Relaxed surfaces of TaNi4Pb (Cmcm)

Miller indices refer to the conventional cell with roughly a = 3.6 Å, b = 28.8 Å, c = 3.6 Å. A slab's termination, or an adsorbate's site, needn't be the most stable one. Unless it was free, the lattice is the bulk crystal's, which may come from another functional.

A (010) slab (8 Ni, 2 Pb and 2 Ta atoms), relaxed in RPBE:
12
Lattice="3.5839 0 0 0 3.6091 0 0 0 26.4141" pbc="T T F"
Pb 0 2.707 7.311
Ni 0 0.902 9.438
Ni 1.792 2.707 9.442
Ta 1.792 0.902 11.276
Ni 0 2.707 11.305
Ni 0 0.902 13.207
Ni 1.792 2.707 13.207
Ni 1.792 0.902 15.109
Ta 0 2.707 15.138
Ni 0 0.902 16.972
Ni 1.792 2.707 16.976
Pb 1.792 0.902 19.103

A (010) slab with H added as an adsorbate (1 H, 16 Ni, 4 Pb and 4 Ta atoms), relaxed in RPBE with the first 18 atoms held:
25
Lattice="3.5839 3.6091 0 -3.5839 3.6091 0 0 0 26.4141" pbc="T T F"
Pb 0 2.707 6.061
Pb 0 6.316 6.061
Ni 0 0.902 8.188
Ni -1.792 2.707 8.192
Ni 1.792 2.707 8.192
Ni 0 4.511 8.188
Ta -1.792 4.511 10.026
Ta 1.792 4.511 10.026
Ni 0 2.707 10.055
Ni 0 6.316 10.055
Ni 0 0.902 11.957
Ni -1.792 2.707 11.957
Ni 1.792 2.707 11.957
Ni 0 4.511 11.957
Ta 0 2.707 13.888
Ni -1.792 4.511 13.859
Ni 1.792 4.511 13.859
Ta 0 6.316 13.888
Ni 0 0.892 15.76
Ni -1.806 2.707 15.764
Ni 1.806 2.707 15.764
Ni 0 4.522 15.759
H -0.002 2.701 16.072
Pb -1.791 4.51 17.914
Pb 1.791 4.513 17.914
